Relaxed structures: Pmmn Cu3Al(100) on Fm-3m LaH2(111)

4 cells of Cu3Al(100) on 7 of LaH2(111), with [01-2] along [2-31]; the film is strained by +3.7% and +1.8% in the plane and −1.3% along its normal. The learned potential PET-MAD placed the film on the substrate, for up to three pairs of terminations. DFT then relaxed up to 6 Å on each side of the interface, with the rest of the substrate held and the rest of the film rigid, and the same atoms of each slab alone.

The interface (24 Al, 72 Cu, 56 H and 28 La atoms), relaxed in r2SCAN+rVV10:
180
Lattice="-1.9978 10.3811 0 -7.9914 -6.9207 0 0 0 38.4" pbc="T T F"
H -7.995 -4.614 7.428
H -5.997 -1.154 7.428
H -2.001 -1.154 7.428
H -7.995 2.306 7.428
H -3.999 2.307 7.428
H -5.997 5.767 7.428
H -2.001 5.767 7.428
La -5.995 -3.463 8.321
La -7.993 -0.002 8.321
La -3.997 -0.002 8.321
La -5.995 3.458 8.321
La -1.999 3.458 8.321
La -3.997 6.918 8.321
La -1.999 10.379 8.321
H -8.001 -2.311 9.04
H -4.005 -2.311 9.04
H -6.003 1.149 9.04
H -2.007 1.149 9.04
H -8.001 4.609 9.04
H -4.005 4.609 9.04
H -2.007 8.07 9.04
H -5.994 -3.458 10.662
H -7.992 0.002 10.662
H -3.996 0.002 10.662
H -0.001 0.002 10.662
H -5.994 3.462 10.662
H -1.998 3.462 10.662
H -3.996 6.923 10.662
La -7.989 -2.307 11.512
La -3.994 -2.308 11.512
La -5.991 1.153 11.512
La -1.996 1.153 11.512
La -7.989 4.613 11.512
La -3.994 4.613 11.512
La -1.996 8.074 11.512
H -7.991 -4.614 12.33
H -5.994 -1.153 12.33
H -1.998 -1.153 12.33
H -7.991 2.307 12.33
H -3.996 2.307 12.33
H -5.994 5.767 12.33
H -1.998 5.767 12.33
H -7.991 -2.307 13.961
H -3.996 -2.307 13.961
H -5.994 1.153 13.961
H -1.998 1.154 13.961
H -7.991 4.614 13.961
H -3.996 4.614 13.961
H -1.998 8.074 13.961
La -7.991 -4.627 14.745
La -5.996 -1.153 14.722
La -1.973 -1.147 14.741
La -3.994 2.293 14.738
La -5.999 5.773 14.739
La -8.002 2.327 14.752
La -1.988 5.777 14.751
H -5.992 -3.463 15.52
H -7.996 0.019 15.514
H -3.983 0 15.516
H -2.011 3.44 15.539
H -5.996 3.491 15.545
H -3.976 6.931 15.544
H -7.99 -6.911 15.614
H -8.017 -2.286 16.974
H -5.98 1.217 16.977
H -3.991 -2.304 17.082
H -7.997 -4.668 17.203
H -6.006 -1.127 17.163
H -1.936 -1.097 17.21
H -3.905 2.272 17.195
H -8.033 2.398 17.216
H -3.971 4.649 17.155
H -6.086 5.755 17.207
H -1.978 5.897 17.209
La -6.027 -3.396 17.959
La -7.947 0.047 17.953
La -4.043 -0.025 17.951
La -5.957 3.504 17.995
La -1.998 3.474 17.992
La -3.975 6.958 17.995
La -7.983 -6.898 18.12
H -2.104 1.128 18.586
H -7.964 4.753 18.764
H -1.916 8.05 18.752
Al -2.399 1.014 20.549
Cu -7.971 5.099 20.493
Cu -1.649 7.879 20.481
Cu -4.953 1.778 20.58
Cu -8.371 -4.256 20.653
Al -3.95 -3.413 20.665
Cu -6.542 -2.477 20.692
Al -8.994 -1.701 20.653
Cu -2.065 -1.573 20.652
Cu -4.503 -0.921 20.695
Cu -6.816 0.051 20.675
Al -7.512 2.49 20.696
Cu -3.07 3.503 20.717
Cu -5.425 4.442 20.736
Cu -3.466 6.005 20.729
Cu -0.025 0.06 20.92
Cu -5.498 -3.744 22.634
Cu -8.48 -0.211 22.625
Cu -8.007 -2.818 22.749
Cu -3.982 0.595 22.654
Cu -8.975 2.294 22.747
Cu -1.975 2.358 22.703
Cu -7.005 4.059 22.67
Al -2.996 7.56 22.666
Al -7.446 -5.379 22.765
Cu -3.507 -2.002 22.777
Al -5.982 -1.132 22.779
Cu -1.561 -0.243 22.775
Cu -6.463 1.468 22.765
Al -4.507 3.185 22.758
Cu -2.472 4.922 22.761
Cu -4.992 5.812 22.789
Cu -7.994 -6.873 24.775
Cu -5.978 -5.12 24.77
Al -4.028 -3.41 24.782
Cu -6.487 -2.577 24.78
Cu -1.998 -1.684 24.77
Al -8.978 -1.645 24.767
Cu -4.489 -0.778 24.783
Cu -7.014 0.054 24.773
Cu -9.487 0.919 24.763
Al -2.518 0.941 24.771
Cu -4.993 1.761 24.793
Al -7.494 2.66 24.767
Cu -0.515 2.668 24.772
Cu -2.987 3.533 24.783
Cu -5.506 4.365 24.774
Cu -3.5 6.119 24.779
Al -7.499 -5.434 26.823
Cu -5.502 -3.72 26.825
Cu -8.005 -2.851 26.821
Cu -3.505 -1.983 26.824
Al -6.001 -1.109 26.823
Cu -8.5 -0.253 26.824
Cu -1.512 -0.255 26.821
Cu -4.003 0.605 26.825
Cu -6.506 1.475 26.821
Cu -8.998 2.335 26.825
Cu -2.007 2.343 26.824
Al -4.502 3.217 26.823
Cu -7.002 4.073 26.824
Cu -2.505 4.931 26.825
Cu -5.008 5.8 26.821
Al -3.004 7.542 26.823
Cu -6.012 -5.156 28.861
Cu -8.491 -4.292 28.861
Al -4.008 -3.431 28.874
Cu -6.504 -2.558 28.851
Cu -1.998 -1.697 28.861
Cu -4.514 -0.831 28.861
Cu -6.993 0.034 28.861
Cu -0.011 0.038 28.851
Al -2.51 0.894 28.874
Cu -5.006 1.768 28.851
Al -7.504 2.625 28.874
Cu -3.015 3.495 28.861
Cu -5.495 4.359 28.861
Al -1.011 5.22 28.874
Cu -3.507 6.093 28.851
Cu -1.517 7.82 28.861
Cu -5.505 -3.71 30.892
Cu -7.99 -2.844 30.891
Cu -3.504 -1.982 30.889
Cu -8.499 -0.251 30.889
Cu -1.497 -0.249 30.891
Cu -4.006 0.616 30.892
Cu -6.492 1.481 30.891
Cu -9.001 2.346 30.892
Cu -2.006 2.344 30.889
Cu -7 4.074 30.889
Cu -2.508 4.941 30.892
Cu -4.993 5.807 30.891
Al -7.5 -5.442 30.972
Al -6.002 -1.117 30.972
Al -4.503 3.209 30.972
Al -3.005 7.534 30.972

The strained slab of Pmmn Cu3Al(100) alone (24 Al and 72 Cu atoms), relaxed in r2SCAN+rVV10:
96
Lattice="-1.9978 10.3811 0 -7.9914 -6.9207 0 0 0 24" pbc="T T F"
Al -3.996 -3.404 6.811
Al -8.991 -1.674 6.811
Al -2.498 0.922 6.811
Al -7.492 2.652 6.811
Cu -7.996 -6.878 6.895
Cu -5.997 -5.144 6.909
Cu -8.495 -4.278 6.909
Cu -6.498 -2.553 6.895
Cu -2.003 -1.683 6.909
Cu -4.498 -0.819 6.909
Cu -6.997 0.047 6.909
Cu -9.492 0.911 6.909
Cu -5 1.773 6.895
Cu -3 3.506 6.909
Cu -5.499 4.373 6.909
Cu -3.501 6.099 6.895
Al -7.484 -5.398 8.928
Cu -5.476 -3.686 8.922
Cu -8.002 -2.811 8.922
Cu -3.492 -1.951 8.949
Al -5.985 -1.073 8.928
Cu -8.487 -0.221 8.949
Cu -1.508 -0.216 8.922
Cu -3.978 0.639 8.922
Cu -6.503 1.514 8.922
Cu -8.973 2.369 8.922
Cu -1.994 2.374 8.949
Al -4.487 3.252 8.928
Cu -6.989 4.105 8.949
Cu -2.48 4.965 8.922
Cu -5.004 5.84 8.922
Al -2.988 7.578 8.928
Cu -7.984 -6.845 10.968
Cu -5.986 -5.099 10.972
Cu -8.475 -4.237 10.972
Al -3.988 -3.38 10.981
Cu -6.486 -2.52 10.968
Al -8.983 -1.65 10.981
Cu -1.982 -1.641 10.972
Cu -4.488 -0.774 10.972
Cu -6.977 0.089 10.972
Al -2.49 0.945 10.98
Cu -9.482 0.957 10.972
Cu -4.988 1.805 10.968
Al -7.484 2.676 10.98
Cu -2.989 3.552 10.972
Cu -5.479 4.414 10.972
Cu -3.489 6.131 10.968
Al -7.485 -5.401 13.022
Cu -5.487 -3.687 13.024
Cu -7.991 -2.817 13.02
Cu -3.491 -1.949 13.023
Al -5.986 -1.075 13.022
Cu -8.486 -0.219 13.023
Cu -1.498 -0.222 13.02
Cu -3.989 0.639 13.024
Cu -6.492 1.508 13.02
Cu -8.984 2.369 13.024
Cu -1.993 2.376 13.023
Al -4.488 3.25 13.022
Cu -6.987 4.106 13.023
Cu -2.491 4.964 13.024
Cu -4.994 5.834 13.02
Al -2.99 7.576 13.022
Cu -7.988 -6.85 15.05
Cu -6.49 -2.524 15.05
Cu -4.992 1.801 15.05
Cu -3.493 6.127 15.05
Cu -5.998 -5.123 15.06
Cu -8.477 -4.258 15.06
Al -3.994 -3.398 15.073
Al -8.988 -1.667 15.073
Cu -1.984 -1.663 15.06
Cu -4.5 -0.797 15.06
Cu -6.979 0.067 15.06
Cu -9.494 0.933 15.06
Al -2.495 0.928 15.073
Al -7.49 2.658 15.073
Cu -3.001 3.528 15.06
Cu -5.48 4.392 15.06
Cu -5.49 -3.676 17.091
Cu -7.976 -2.811 17.09
Cu -3.49 -1.948 17.088
Cu -8.485 -0.218 17.088
Cu -1.483 -0.216 17.09
Cu -3.992 0.649 17.091
Cu -6.477 1.515 17.09
Cu -8.986 2.379 17.091
Cu -1.992 2.377 17.088
Cu -6.986 4.107 17.088
Cu -2.494 4.974 17.091
Cu -4.979 5.84 17.09
Al -7.486 -5.409 17.171
Al -5.988 -1.083 17.171
Al -4.489 3.242 17.171
Al -2.991 7.568 17.171
